Relaxed structures from a DFT study of O on C's site next to O on C's site in SiC (F-43m)

They can include metastable forms and reference structures, such as a clean host or a free molecule. Learned potentials proposed many of the starting structures, and made any amorphous part.

A periodic cell (C126O2Si128, charge +4), relaxed in HSE06:
256
Lattice="-8.6979 8.6979 8.6979 8.6979 -8.6979 8.6979 8.6979 8.6979 -8.6979" pbc="T T T"
Si 8.541 6.676 -6.367
Si 13.056 4.338 -4.333
Si 8.701 4.353 -4.327
Si 6.496 6.54 -4.322
Si 10.869 6.52 -4.322
C 7.613 3.265 -3.265
C 11.958 3.263 -3.262
C 5.434 5.431 -3.26
C 9.783 5.437 -3.257
C 3.26 7.61 -3.261
C 7.607 7.613 -3.258
C 5.432 9.79 -3.258
C 3.27 11.982 -3.24
Si 4.351 2.184 -2.177
Si 8.702 2.179 -2.174
Si 13.05 2.17 -2.17
Si 6.524 4.349 -2.169
Si 10.874 4.347 -2.163
Si 4.344 6.523 -2.17
Si 8.694 6.525 -2.161
Si 6.516 8.701 -2.165
Si 4.346 10.858 -2.172
C 7.612 1.088 -1.085
C 11.96 1.087 -1.088
C 1.087 3.26 -1.088
C 5.436 3.259 -1.087
C 9.784 3.261 -1.086
C 3.261 5.434 -1.087
C 7.609 5.435 -1.086
C 1.086 7.609 -1.088
C 5.435 7.61 -1.086
C 3.261 9.783 -1.087
C 1.101 11.97 -1.073
C 1.1 16.256 -1.075
O 3.149 14.083 -0.975
Si 0.003 0.013 0.007
Si 4.345 0.013 -0.008
Si 8.704 0 0
Si 13.04 0 0
Si 2.174 2.188 0
Si 6.52 2.176 0
Si 10.872 2.172 0
Si 8.695 4.347 0.001
Si 4.349 4.351 0.001
Si 2.174 6.519 0
Si 6.522 6.521 0.003
Si 4.349 8.686 0.003
Si 2.174 10.835 0
O 1.198 14.084 0.976
C 11.958 -1.084 1.089
C 1.089 1.083 1.085
C 5.427 1.074 1.086
C 9.784 1.087 1.088
C 14.133 1.088 1.084
C -1.087 3.259 1.087
C 3.262 3.26 1.087
C 7.607 3.258 1.088
C 11.96 3.261 1.085
C 1.087 5.434 1.087
C 5.437 5.435 1.089
C 9.784 5.436 1.086
C -1.087 7.61 1.086
C 3.262 7.609 1.087
C 7.609 7.611 1.087
C 1.087 9.783 1.086
C 5.433 9.787 1.084
C -1.066 11.982 1.096
C 3.247 11.97 1.073
Si 4.364 -2.178 2.19
Si 8.702 -2.176 2.175
Si 13.033 -2.172 2.178
Si 2.167 0.013 2.17
Si 6.525 -0.002 2.174
Si 10.868 0.001 2.176
Si 15.193 0.026 2.192
Si -0.003 2.184 2.177
Si 4.347 2.176 2.172
Si 8.694 2.17 2.17
Si 13.042 2.179 2.173
Si 6.521 4.346 2.173
Si 10.87 4.347 2.163
Si 2.175 4.351 2.175
Si 0.004 6.523 2.169
Si 4.35 6.519 2.175
Si 8.697 6.522 2.169
Si 2.177 8.686 2.175
Si 6.527 8.692 2.178
Si 4.369 10.848 2.195
Si 0.002 10.857 2.171
Si 2.246 12.98 2.242
C 1.078 11.982 3.24
C 3.245 14.142 3.248
C 11.958 -3.263 3.263
C 1.093 -1.093 3.259
C 5.433 -1.092 3.259
C 9.784 -1.087 3.262
C 14.129 -1.085 3.265
C -1.091 1.091 3.264
C 3.26 1.074 3.252
C 7.609 1.085 3.26
C 11.96 1.095 3.268
C -3.265 3.265 3.265
C 1.087 3.259 3.261
C 5.435 3.258 3.26
C 9.786 3.263 3.262
C -1.086 5.431 3.26
C 3.263 5.435 3.263
C 7.614 5.437 3.265
C 1.088 7.61 3.26
C 5.436 7.611 3.262
C -1.084 9.79 3.258
C 3.258 9.787 3.259
C -3.259 11.963 3.259
C -1.086 14.126 3.26
Si 13.041 -4.348 4.348
Si 10.869 -2.177 4.349
Si 8.694 -0.006 4.345
Si 2.174 2.176 4.346
Si 6.516 2.168 4.342
Si 10.861 2.17 4.34
Si 0.005 4.349 4.349
Si 4.347 4.346 4.347
Si 8.688 4.338 4.333
Si -2.147 6.54 4.321
Si 2.178 6.521 4.348
Si 6.52 6.521 4.346
Si 0.009 8.701 4.342
Si 8.698 8.696 4.346
Si -2.169 10.88 4.343
Si 8.699 -4.352 4.351
Si 6.526 -2.177 4.352
Si -0.018 0.026 4.376
Si 4.348 -0.002 4.351
Si 13.037 0.003 4.356
Si -2.18 2.182 4.354
Si 4.352 8.692 4.353
Si 2.185 10.867 4.358
C 5.432 -3.261 5.432
C 9.783 -3.263 5.435
C 3.259 -1.089 5.434
C 7.61 -1.087 5.435
C 1.089 1.088 5.437
C 5.435 1.085 5.434
C 9.788 1.089 5.439
C -1.091 3.265 5.439
C 3.262 3.258 5.433
C 7.612 3.262 5.437
C -3.264 5.429 5.438
C 1.088 5.435 5.434
C 5.439 5.437 5.439
C 9.801 5.444 5.45
C -1.083 7.613 5.433
C 3.262 7.611 5.435
C 7.613 7.606 5.439
C -3.259 9.789 5.433
C 1.086 9.792 5.429
C 5.437 9.783 5.437
C -5.437 11.957 5.436
Si -4.191 6.677 6.365
Si 8.699 -6.522 6.525
Si 6.525 -4.352 6.525
Si 10.871 -4.347 6.523
Si 4.349 -2.176 6.528
Si 8.696 -2.179 6.522
Si 2.174 0 6.53
Si 6.519 -0.006 6.519
Si 10.869 -0.012 6.522
Si 0.001 2.179 6.528
Si 4.344 2.17 6.52
Si 8.677 2.15 6.503
Si 2.175 4.347 6.521
Si 6.507 4.338 6.514
Si 10.8 4.283 6.457
Si -2.153 4.353 6.527
Si 0.013 6.525 6.52
Si 4.344 6.522 6.523
Si 8.682 6.52 6.508
Si -6.516 8.711 6.527
Si -2.147 8.724 6.505
Si 2.178 8.699 6.522
Si 6.521 8.696 6.523
C 5.439 -5.44 7.609
C 3.262 -3.262 7.611
C 7.609 -3.263 7.609
C 1.084 -1.084 7.611
C 5.437 -1.087 7.61
C -1.094 1.095 7.61
C 3.262 1.087 7.61
C 7.613 1.089 7.613
C -3.284 3.284 7.602
C 1.088 3.261 7.61
C 5.436 3.263 7.611
C -1.082 5.437 7.609
C 3.261 5.436 7.61
C 7.624 5.444 7.626
C -3.264 7.605 7.617
C 1.088 7.613 7.608
C 5.438 7.608 7.613
C -5.438 9.781 7.612
C 7.619 9.771 7.612
Si 8.63 4.282 8.626
Si 6.526 -6.522 8.697
Si 4.351 -4.351 8.696
Si 8.697 -4.347 8.696
Si 2.174 -2.174 8.698
Si 6.524 -2.177 8.694
Si -0.002 0.001 8.702
Si 4.35 0.001 8.694
Si 8.697 -0.012 8.695
Si -2.166 2.17 8.709
Si 2.174 2.172 8.698
Si 6.514 2.17 8.686
Si 0.011 4.347 8.7
Si 4.337 4.347 8.696
Si -2.148 6.52 8.695
Si 2.174 6.524 8.698
Si 6.496 6.52 8.701
Si -6.524 6.552 8.698
Si -4.283 4.282 8.77
C 5.437 -3.263 9.783
C 3.264 -1.084 9.784
C 1.086 1.087 9.785
C 5.442 1.095 9.786
C -1.088 3.263 9.784
C 3.26 3.261 9.785
C -3.276 5.444 9.769
C 1.088 5.436 9.786
C 5.431 5.437 9.786
C -5.449 7.558 9.772
C -1.09 7.608 9.783
C 7.613 7.605 9.778
Si 6.522 -4.348 10.867
Si 4.352 -2.173 10.859
Si 2.174 0 10.866
Si 6.53 0.003 10.862
Si 0.004 2.17 10.875
Si 4.347 2.179 10.867
Si -2.159 4.338 10.882
Si 2.173 4.347 10.874
Si 6.501 4.353 10.868
C 3.263 -3.261 11.954
C 1.089 -1.089 11.962
C 5.439 -1.085 11.955
C -1.087 1.085 11.961
C 3.259 1.088 11.958
C -3.264 3.262 11.958
C 1.086 3.258 11.962
C -1.091 5.437 11.956
Si 4.345 -4.344 13.025
Si 2.177 -2.178 13.02
Si 4.366 0.026 13.019
Si 2.174 2.176 13.049
Si -2.168 2.168 13.053
C 3.255 -1.092 14.136
C 1.088 1.074 14.143
C -1.087 3.258 14.135

A periodic cell (C126O2Si128, charge +2), relaxed in HSE06:
256
Lattice="-8.6979 8.6979 8.6979 8.6979 -8.6979 8.6979 8.6979 8.6979 -8.6979" pbc="T T T"
Si 8.669 6.828 -6.495
Si 6.544 6.546 -4.37
C 5.459 5.439 -3.285
C 9.784 5.441 -3.267
C 7.607 7.622 -3.252
C 5.439 9.782 -3.265
C 3.278 11.943 -3.276
Si 4.345 2.173 -2.171
Si 13.042 2.177 -2.177
Si 6.532 4.35 -2.187
Si 10.865 4.351 -2.176
Si 4.361 6.518 -2.187
Si 8.695 6.528 -2.173
Si 6.521 8.696 -2.168
Si 4.358 10.845 -2.184
O 3.415 13.948 -1.241
C 3.249 1.079 -1.075
C 11.954 1.091 -1.092
C 5.439 3.26 -1.095
C 9.778 3.26 -1.093
C 3.271 5.434 -1.097
C 7.613 5.433 -1.092
C 11.952 5.441 -1.093
C 5.442 7.601 -1.089
C 3.276 9.757 -1.102
C 1.133 11.917 -1.133
C 5.45 11.943 -1.104
C 1.041 16.289 -1.03
Si 13.041 0.011 0
Si 17.322 0.066 0.01
Si 2.167 2.183 0.007
Si 6.512 2.168 -0.003
Si 10.865 2.177 -0.004
Si 4.355 4.35 -0.004
Si 8.694 4.346 -0.003
Si 13.035 4.358 -0.004
Si 2.18 6.515 -0.006
Si 6.53 6.517 0
Si 4.36 8.674 -0.002
Si 2.195 10.814 -0.021
Si 1.649 15.473 0.525
O 1.388 13.702 0.786
C 3.307 11.917 1.041
C 3.204 -1.107 1.133
C 11.961 -1.084 1.086
C 16.194 -0.97 1.089
C 1.072 1.098 1.102
C 5.413 1.07 1.083
C 9.781 1.087 1.085
C 14.097 1.132 1.083
C 3.264 3.265 1.087
C 7.605 3.255 1.086
C 11.942 3.276 1.083
C 1.09 5.435 1.084
C 5.444 5.433 1.089
C 9.78 5.438 1.085
C 3.267 7.601 1.087
C 7.619 7.604 1.088
C 1.096 9.77 1.078
C 5.454 9.762 1.082
C -1.048 11.961 1.078
Si 4.325 -2.175 2.176
Si 13.045 -2.17 2.176
Si 6.513 -0.003 2.17
Si 10.869 -0.002 2.169
Si 2.164 0.066 2.248
Si 15.154 0.068 2.194
Si -0.014 2.196 2.188
Si 4.354 2.188 2.176
Si 8.692 2.171 2.171
Si 13.024 2.197 2.17
Si 6.531 4.349 2.178
Si 2.178 4.353 2.177
Si 10.862 4.354 2.169
Si 0.002 6.52 2.171
Si 4.357 6.516 2.178
Si 8.703 6.522 2.176
Si -2.174 8.691 2.174
Si 2.181 8.681 2.173
Si 6.537 8.682 2.179
Si 0.007 10.844 2.167
Si 4.386 10.834 2.17
Si 2.255 12.93 2.162
Si -2.144 13.074 2.156
C -3.234 11.972 3.248
C 1.096 11.961 3.222
C 3.206 14.132 3.218
C -1.014 14.188 3.188
C 5.42 -1.094 3.253
C 9.783 -1.094 3.253
C 14.124 -1.075 3.264
C -1.104 1.114 3.278
C 3.276 1.126 3.285
C 7.604 1.083 3.259
C 11.958 1.087 3.256
C 1.088 3.272 3.267
C 5.445 3.268 3.265
C 9.783 3.261 3.265
C -1.088 5.437 3.262
C 3.269 5.436 3.268
C 7.625 5.437 3.274
C 11.955 5.437 3.262
C -3.267 7.607 3.268
C 1.088 7.606 3.262
C 5.444 7.604 3.267
C -1.084 9.779 3.258
C 3.266 9.781 3.251
C 7.613 9.78 3.268
C 5.428 11.958 3.253
C 1.085 -0.97 3.376
Si 6.514 -2.176 4.34
Si 10.872 -2.181 4.342
Si 8.692 -0.016 4.334
Si 6.522 2.174 4.347
Si 10.867 2.157 4.331
Si -2.168 6.525 4.342
Si 10.873 6.52 4.344
Si 0 8.691 4.348
Si 4.354 8.692 4.349
Si -2.168 10.876 4.342
Si 2.181 10.863 4.344
Si -4.337 13.048 4.34
Si 4.332 13.04 4.341
Si 0.018 13.074 4.318
Si 2.151 -2.15 4.363
Si 4.35 0.007 4.353
Si 13.039 -0.002 4.351
Si -0.02 0.068 4.416
Si -2.182 2.192 4.356
Si 2.176 2.203 4.371
Si 8.703 4.342 4.355
Si 0.003 4.356 4.352
Si 4.359 4.352 4.359
Si 2.178 6.521 4.352
Si 6.532 6.522 4.358
Si -4.347 8.692 4.36
C 5.417 -3.26 5.418
C 9.782 -3.265 5.428
C 3.262 -1.081 5.434
C 7.605 -1.094 5.428
C 11.961 -1.097 5.429
C 5.44 1.09 5.439
C 9.79 1.064 5.418
C -1.084 3.27 5.441
C 7.619 3.26 5.444
C -3.261 5.424 5.435
C 1.089 5.439 5.442
C -1.094 7.607 5.441
C 3.264 7.611 5.436
C -3.264 9.783 5.438
C 1.085 9.786 5.426
C 5.433 9.788 5.432
C -5.429 11.958 5.433
C -1.074 11.972 5.408
C 3.252 11.96 5.428
C 1.091 1.132 5.472
C 3.27 3.276 5.451
C 5.454 5.438 5.455
C 9.816 5.439 5.474
C -5.451 7.574 5.479
C 7.619 7.604 5.452
Si 8.696 -6.51 6.518
Si 6.513 -4.345 6.513
Si 10.876 -4.348 6.517
Si 4.343 -2.171 6.521
Si 8.694 -2.182 6.515
Si 2.174 0.011 6.529
Si 6.523 -0.006 6.518
Si 10.873 -0.024 6.512
Si 8.702 2.136 6.485
Si 0.004 2.197 6.546
Si 4.351 2.177 6.528
Si -2.154 4.347 6.521
Si 6.531 4.342 6.54
Si 10.883 4.287 6.462
Si 2.178 4.358 6.535
Si -4.312 6.513 6.486
Si 0.004 6.525 6.526
Si 4.351 6.527 6.529
Si 8.696 6.523 6.546
Si -2.186 8.692 6.521
Si 2.175 8.699 6.521
Si 6.518 8.705 6.522
Si -0.004 10.875 6.512
Si -6.535 8.676 6.569
C 7.587 -7.572 7.596
C 5.421 -5.422 7.601
C 9.785 -5.432 7.608
C 7.603 -3.262 7.603
C 1.088 -1.084 7.608
C 5.436 -1.087 7.608
C 9.785 -1.097 7.605
C -1.082 1.087 7.612
C 3.266 1.091 7.616
C 7.621 1.083 7.606
C 1.091 3.276 7.627
C 5.444 3.262 7.62
C -1.088 5.437 7.615
C 3.267 5.441 7.618
C -3.305 7.574 7.625
C 1.087 7.613 7.61
C 5.438 7.617 7.61
C -1.1 9.779 7.605
C 7.654 5.434 7.666
Si 8.709 4.232 8.616
Si 6.501 -6.495 8.696
Si 8.695 -4.345 8.693
Si 2.171 -2.172 8.696
Si 6.52 -2.177 8.694
Si 0.005 -0.002 8.7
Si 4.351 0.001 8.697
Si 8.699 -0.017 8.691
Si -2.157 2.157 8.703
Si 2.178 2.177 8.705
Si 6.528 2.165 8.691
Si -4.289 4.287 8.687
Si 0.005 4.354 8.708
Si 4.35 4.351 8.705
Si -2.17 6.52 8.697
Si 2.176 6.526 8.701
Si 6.509 6.548 8.721
Si -4.395 8.676 8.709
Si -0.003 8.699 8.694
C 7.604 -5.426 9.783
C 5.43 -3.259 9.783
C 3.261 -1.085 9.785
C 7.609 -1.092 9.784
C 1.089 1.087 9.789
C 5.446 1.088 9.787
C -1.091 3.261 9.786
C 3.267 3.26 9.792
C -3.3 5.439 9.754
C 1.089 5.438 9.79
C 5.441 5.441 9.786
C -1.096 7.609 9.78
Si 6.519 -4.342 10.868
Si 4.346 -2.173 10.868
Si 2.178 0.001 10.875
Si 0.003 2.171 10.878
Si 4.36 2.177 10.876
Si -2.181 4.342 10.866
Si 2.177 4.346 10.876
Si -0.002 6.522 10.866
C -1.101 5.437 11.945
C 5.431 -5.428 11.956
C 1.092 -1.089 11.968
C 3.267 1.081 11.971
C 1.088 3.255 11.964
C 3.265 5.433 11.957
Si 4.351 -4.351 13.026
Si -2.174 2.174 13.047
Si -0.004 4.349 13.038
Si 0.004 -0.003 13.057
Si 2.177 2.168 13.058
C -1.091 3.268 14.125
C 1.091 1.07 14.157

A periodic cell (C126O2Si128, charge +4), relaxed in DD-r2SCAN (15.3% exact exchange):
256
Lattice="-8.6886 8.6886 8.6886 8.6886 -8.6886 8.6886 8.6886 8.6886 -8.6886" pbc="T T T"
Si 8.529 6.672 -6.357
C 5.425 7.607 -5.426
Si 8.693 4.35 -4.323
Si 6.488 6.535 -4.316
Si 10.857 6.513 -4.318
C 3.258 3.257 -3.258
C 7.605 3.263 -3.262
C 11.946 3.26 -3.258
C 5.428 5.427 -3.256
C 9.773 5.432 -3.253
C 3.256 7.603 -3.257
C 7.598 7.607 -3.253
C 5.425 9.781 -3.253
C 3.265 11.971 -3.235
Si 4.346 2.183 -2.175
Si 8.693 2.178 -2.171
Si 13.036 2.169 -2.167
Si 6.517 4.346 -2.167
Si 10.862 4.343 -2.16
Si 4.339 6.517 -2.167
Si 8.685 6.519 -2.158
Si 6.508 8.693 -2.161
Si 4.34 10.848 -2.168
C 3.256 1.083 -1.084
C 7.603 1.088 -1.084
C 11.947 1.087 -1.086
C 1.085 3.257 -1.086
C 5.43 3.257 -1.086
C 9.774 3.258 -1.084
C 3.258 5.429 -1.086
C 7.6 5.431 -1.084
C 1.085 7.601 -1.086
C 5.428 7.603 -1.084
C 3.257 9.774 -1.085
C 1.099 11.958 -1.072
C 1.099 16.238 -1.072
O 3.143 14.067 -0.971
Si 0.003 0.014 0.009
Si 4.34 0.014 -0.008
Si 8.694 0 0
Si 13.026 0 0
Si 2.172 2.187 0
Si 6.513 2.174 0
Si 10.86 2.171 0
Si 4.344 4.347 0.001
Si 8.686 4.343 0.001
Si 2.172 6.513 0
Si 6.515 6.515 0.004
Si 4.344 8.678 0.004
Si 2.172 10.825 0
O 1.2 14.068 0.972
C 11.945 -1.082 1.089
C 1.087 1.083 1.085
C 5.42 1.073 1.084
C 9.773 1.087 1.087
C 14.117 1.088 1.084
C -1.087 3.257 1.087
C 3.258 3.257 1.086
C 7.599 3.255 1.087
C 11.947 3.258 1.085
C 1.086 5.429 1.086
C 5.431 5.43 1.088
C 9.773 5.431 1.086
C -1.085 7.603 1.085
C 3.258 7.601 1.087
C 7.601 7.604 1.087
C 1.087 9.774 1.085
C 5.427 9.777 1.084
C -1.064 11.971 1.094
C 3.244 11.958 1.073
Si 4.358 -2.175 2.187
Si 8.693 -2.173 2.172
Si 13.019 -2.169 2.176
Si 2.163 0.014 2.169
Si 6.518 -0.002 2.171
Si 10.856 0.002 2.174
Si 15.176 0.028 2.191
Si -0.003 2.183 2.175
Si 4.341 2.174 2.17
Si 8.684 2.169 2.167
Si 13.027 2.178 2.172
Si 2.173 4.347 2.173
Si 6.514 4.342 2.171
Si 10.858 4.343 2.161
Si 0.005 6.517 2.167
Si 4.345 6.513 2.174
Si 8.688 6.516 2.168
Si 2.175 8.678 2.173
Si 6.52 8.683 2.177
Si 0.003 10.848 2.169
Si 4.365 10.837 2.193
Si 2.244 12.967 2.239
C 3.255 1.073 3.249
C 1.078 11.971 3.236
C 3.241 14.126 3.244
C 11.945 -3.258 3.26
C 1.091 -1.091 3.256
C 5.426 -1.09 3.255
C 9.773 -1.085 3.259
C -1.09 1.091 3.262
C 7.6 1.084 3.257
C 11.946 1.094 3.265
C -3.262 3.263 3.263
C 1.085 3.257 3.258
C 5.428 3.255 3.257
C 9.775 3.26 3.259
C -1.085 5.427 3.257
C 3.259 5.43 3.26
C 7.605 5.432 3.262
C -3.255 7.607 3.253
C 1.087 7.603 3.257
C 5.431 7.603 3.26
C -1.082 9.781 3.254
C 3.255 9.777 3.256
C -3.255 11.951 3.255
C -1.084 14.114 3.256
Si 8.69 -4.347 4.347
Si 13.027 -4.343 4.344
Si 6.518 -2.174 4.347
Si 10.856 -2.174 4.345
Si 4.343 -0.002 4.346
Si 8.684 -0.005 4.34
Si 2.171 2.174 4.342
Si 6.508 2.166 4.337
Si 10.848 2.168 4.336
Si 0.005 4.346 4.345
Si 4.342 4.342 4.342
Si 8.678 4.334 4.329
Si -2.145 6.535 4.316
Si 2.175 6.515 4.344
Si 6.513 6.515 4.342
Si 0.01 8.693 4.337
Si 4.348 8.683 4.349
Si -2.166 10.87 4.338
Si 4.354 -4.355 4.361
Si -0.019 0.028 4.373
Si 13.022 0.004 4.352
Si -2.179 2.181 4.351
Si 2.184 10.856 4.354
C 7.603 -5.434 5.432
C 5.426 -3.257 5.427
C 9.772 -3.259 5.429
C 3.255 -1.088 5.428
C 7.601 -1.086 5.43
C 1.087 1.088 5.432
C 5.428 1.084 5.428
C 9.776 1.089 5.433
C -1.091 3.263 5.434
C 3.258 3.255 5.428
C 7.603 3.259 5.432
C -3.261 5.425 5.433
C 1.087 5.431 5.429
C 5.433 5.432 5.434
C 9.79 5.438 5.445
C -1.082 7.607 5.427
C 3.258 7.604 5.43
C 7.606 7.598 5.434
C -3.255 9.78 5.427
C 1.085 9.783 5.424
C 5.432 9.773 5.432
Si -4.186 6.672 6.357
Si 8.69 -6.514 6.519
Si 6.518 -4.347 6.519
Si 10.859 -4.341 6.516
Si 4.344 -2.173 6.521
Si 8.687 -2.176 6.515
Si 2.171 0 6.523
Si 6.511 -0.005 6.512
Si 10.857 -0.011 6.516
Si 8.667 2.148 6.496
Si 0 2.178 6.522
Si 4.339 2.169 6.513
Si 2.173 4.343 6.515
Si 6.5 4.334 6.507
Si 10.788 4.279 6.45
Si -2.151 4.35 6.521
Si 0.013 6.519 6.513
Si 4.339 6.516 6.517
Si 8.674 6.514 6.502
Si -6.509 8.703 6.521
Si -2.144 8.716 6.498
Si 2.176 8.69 6.516
Si 6.514 8.687 6.518
C 5.433 -5.434 7.602
C 3.258 -3.258 7.604
C 7.601 -3.259 7.601
C 1.083 -1.082 7.604
C 5.43 -1.085 7.602
C -1.093 1.094 7.603
C 3.258 1.087 7.602
C 7.604 1.089 7.605
C -3.282 3.282 7.595
C 1.087 3.258 7.602
C 5.43 3.26 7.603
C -1.082 5.432 7.601
C 3.257 5.431 7.602
C 7.616 5.438 7.619
C -3.261 7.598 7.608
C 1.087 7.606 7.6
C 5.432 7.601 7.606
C 7.611 9.762 7.605
Si 8.621 4.279 8.616
Si 6.518 -6.514 8.689
Si 4.346 -4.345 8.688
Si 8.687 -4.341 8.688
Si 2.172 -2.171 8.689
Si 6.517 -2.174 8.685
Si -0.002 0.002 8.693
Si 4.345 0.002 8.685
Si 8.687 -0.011 8.685
Si -2.164 2.168 8.701
Si 2.172 2.171 8.689
Si 6.507 2.168 8.677
Si 0.011 4.343 8.691
Si 4.332 4.343 8.687
Si -6.517 6.545 8.689
Si -2.146 6.513 8.685
Si 2.172 6.518 8.689
Si 6.49 6.513 8.692
Si -4.279 4.279 8.761
C 5.431 -3.258 9.773
C 3.26 -1.082 9.774
C 1.085 1.087 9.776
C 5.436 1.094 9.775
C -1.087 3.26 9.774
C 3.256 3.258 9.775
C -3.273 5.438 9.759
C 1.086 5.431 9.776
C 5.425 5.432 9.776
C -5.445 7.55 9.761
C -1.089 7.601 9.772
C 7.604 7.598 9.77
Si 4.347 -2.169 10.847
Si 6.515 -4.343 10.856
Si 2.172 0 10.855
Si 6.523 0.004 10.851
Si 0.004 2.169 10.865
Si 4.343 2.178 10.856
Si -2.157 4.334 10.871
Si 2.17 4.343 10.863
Si 6.494 4.35 10.856
C 3.259 -3.256 11.942
C 1.088 -1.088 11.95
C -1.085 1.084 11.949
C 3.256 1.088 11.946
C -3.26 3.259 11.946
C -1.09 5.432 11.944
C 1.085 3.255 11.95
Si 4.339 -4.338 13.012
Si 2.175 -2.175 13.007
Si 0 -0.002 13.031
Si 4.362 0.028 13.004
Si -2.165 2.166 13.041
Si 2.172 2.174 13.036
C 3.252 -1.091 14.122
C 1.088 1.073 14.129
